Relaxed structures: Cu(001) on TiO2(101) (anatase structure)

The metal film is strained to fit the substrate, and the learned potential PET-MAD placed it. DFT then relaxed the substrate's upper half and the film's two nearest planes, with the rest of the film rigid.

The substrate's slab alone (48 O and 24 Ti atoms), relaxed in r2SCAN+rVV10:
72
Lattice="-2.6105 -7.0857 0 9.6164 -3.5429 0 0 0 27.5017" pbc="T T F"
O 7.01 -8.618 5.5
O 2.854 -5.076 5.5
O 8.315 -5.075 5.5
O 4.159 -1.533 5.5
O 0.202 -6.11 6.119
O 5.663 -6.11 6.119
O 1.507 -2.567 6.119
O 6.968 -2.567 6.119
Ti 5.5 -8.061 6.312
Ti 1.344 -4.518 6.312
Ti 6.805 -4.518 6.312
Ti 2.649 -0.976 6.312
O 3.659 -7.383 6.902
O -0.496 -3.841 6.902
O 4.964 -3.841 6.902
O 0.809 -0.298 6.902
Ti 2.66 -9.027 6.95
Ti -1.495 -5.484 6.95
Ti 3.965 -5.484 6.95
Ti -0.19 -1.941 6.95
O 6.343 -8.372 7.853
O 2.187 -4.829 7.853
O 7.648 -4.829 7.853
O 3.493 -1.286 7.853
O -1.166 -5.606 8.957
O 4.295 -5.606 8.957
O 0.139 -2.063 8.957
O 5.6 -2.063 8.957
Ti 6.766 -8.528 9.723
Ti 2.61 -4.986 9.723
Ti 8.071 -4.986 9.723
Ti 3.916 -1.443 9.723
O 1.609 -6.629 9.87
O 7.07 -6.629 9.87
O 2.915 -3.086 9.87
O 8.376 -3.086 9.87
O 5.01 -7.881 10.398
O 0.854 -4.338 10.398
O 6.315 -4.338 10.398
O 2.159 -0.796 10.398
Ti -0.183 -5.968 10.512
Ti 5.278 -5.968 10.512
Ti 1.122 -2.426 10.512
Ti 6.583 -2.425 10.512
O -1.825 -5.363 11.332
O 3.636 -5.363 11.332
O -0.52 -1.82 11.332
O 4.941 -1.82 11.332
O 0.281 -6.139 12.423
O 5.742 -6.139 12.423
O 1.586 -2.596 12.423
O 7.047 -2.596 12.423
O 2.993 -7.138 13.384
Ti -1.458 -5.498 13.365
Ti 4.002 -5.498 13.365
O -1.162 -3.595 13.384
O 4.299 -3.595 13.384
Ti -0.153 -1.955 13.365
Ti 5.308 -1.955 13.365
O 0.143 -0.052 13.384
Ti 1.152 -6.46 13.938
Ti 6.613 -6.46 13.938
Ti 2.458 -2.917 13.938
Ti 7.918 -2.917 13.938
O 6.443 -8.409 14.149
O 2.287 -4.866 14.149
O 7.748 -4.866 14.149
O 3.592 -1.323 14.149
O -0.352 -5.906 14.79
O 5.109 -5.906 14.79
O 0.954 -2.363 14.79
O 6.414 -2.363 14.79

The strained film alone (48 Cu atoms), relaxed in r2SCAN+rVV10:
48
Lattice="-2.6105 -7.0857 0 9.6164 -3.5429 0 0 0 27.5017" pbc="T T F"
Cu 5.018 -9.737 16.788
Cu 2.614 -8.852 16.788
Cu 0.21 -7.966 16.788
Cu 5.888 -7.375 16.788
Cu -2.194 -7.08 16.788
Cu 3.484 -6.49 16.788
Cu 1.08 -5.604 16.788
Cu 6.758 -5.013 16.788
Cu -1.324 -4.718 16.788
Cu 4.354 -4.128 16.788
Cu 1.95 -3.242 16.788
Cu -0.454 -2.356 16.788
Cu 6.655 -8.998 18.505
Cu 4.251 -8.112 18.505
Cu 1.846 -7.226 18.505
Cu 7.525 -6.636 18.505
Cu -0.558 -6.341 18.505
Cu 5.121 -5.75 18.505
Cu 2.717 -4.864 18.505
Cu 8.395 -4.274 18.505
Cu 0.312 -3.979 18.505
Cu 5.991 -3.388 18.505
Cu 3.587 -2.503 18.505
Cu 1.183 -1.617 18.505
Cu 5.017 -9.734 20.306
Cu 2.613 -8.849 20.306
Cu 0.209 -7.963 20.306
Cu 5.887 -7.372 20.306
Cu -2.195 -7.077 20.306
Cu 3.483 -6.487 20.306
Cu 1.079 -5.601 20.306
Cu 6.758 -5.011 20.306
Cu -1.325 -4.715 20.306
Cu 4.353 -4.125 20.306
Cu 1.949 -3.239 20.306
Cu -0.455 -2.353 20.306
Cu 6.654 -8.996 22.087
Cu 4.25 -8.111 22.087
Cu 1.846 -7.225 22.087
Cu 7.525 -6.634 22.087
Cu -0.558 -6.339 22.087
Cu 5.12 -5.749 22.087
Cu 2.716 -4.863 22.087
Cu 8.395 -4.273 22.087
Cu 0.312 -3.977 22.087
Cu 5.991 -3.387 22.087
Cu 3.587 -2.501 22.087
Cu 1.182 -1.615 22.087
